Relaxed crystal structures

Tl2Se5 (C2/m), relaxed in r2SCAN+rVV10:
{"group": "C2/m", "cell": {"a": 10.633, "b": 8.243, "c": 4.932, "beta": 116.3}, "sites": [["Tl", "4i", 0.3142, 0, 0.6426], ["Se", "2a", 0, 0, 0], ["Se", "8j", 0.0901, 0.2325, 0.7508]]}

Tl2Te5 (C2/m), relaxed in r2SCAN+rVV10:
{"group": "C2/m", "cell": {"a": 11.199, "b": 8.747, "c": 5.586, "beta": 115.96}, "sites": [["Tl", "4i", 0.3068, 0, 0.6436], ["Te", "2a", 0, 0, 0], ["Te", "8j", 0.1001, 0.2522, 0.7652]]}

In2Te5 (Cc), relaxed in r2SCAN+rVV10:
{"group": "Cc", "cell": {"a": 4.335, "b": 16.638, "c": 13.657, "beta": 91.08}, "sites": [["In", "4a", 0, 0.003, 0], ["In", "4a", 0.0095, 0.3845, 0.1687], ["Te", "4a", 0.0099, 0.0101, 0.7113], ["Te", "4a", 0.0213, 0.3061, 0.5892], ["Te", "4a", 0.4701, 0.3405, 0.4364], ["Te", "4a", 0.4895, 0.2701, 0.7398], ["Te", "4a", 0.4959, 0.1021, 0.4576]]}

Al2Te5 (C2/m), relaxed in r2SCAN+rVV10:
{"group": "C2/m", "cell": {"a": 13.743, "b": 4.17, "c": 9.969, "beta": 126.86}, "sites": [["Al", "4i", 0.3724, 0, 0.5973], ["Te", "2a", 0, 0, 0], ["Te", "4i", 0.182, 0, 0.6067], ["Te", "4i", 0.4119, 0, 0.1244]]}

Ga2Te5 (C2/m), relaxed in r2SCAN+rVV10:
{"group": "C2/m", "cell": {"a": 13.396, "b": 4.175, "c": 9.984, "beta": 126.17}, "sites": [["Ga", "4i", 0.3772, 0, 0.596], ["Te", "2a", 0, 0, 0], ["Te", "4i", 0.1816, 0, 0.6077], ["Te", "4i", 0.4087, 0, 0.1225]]}
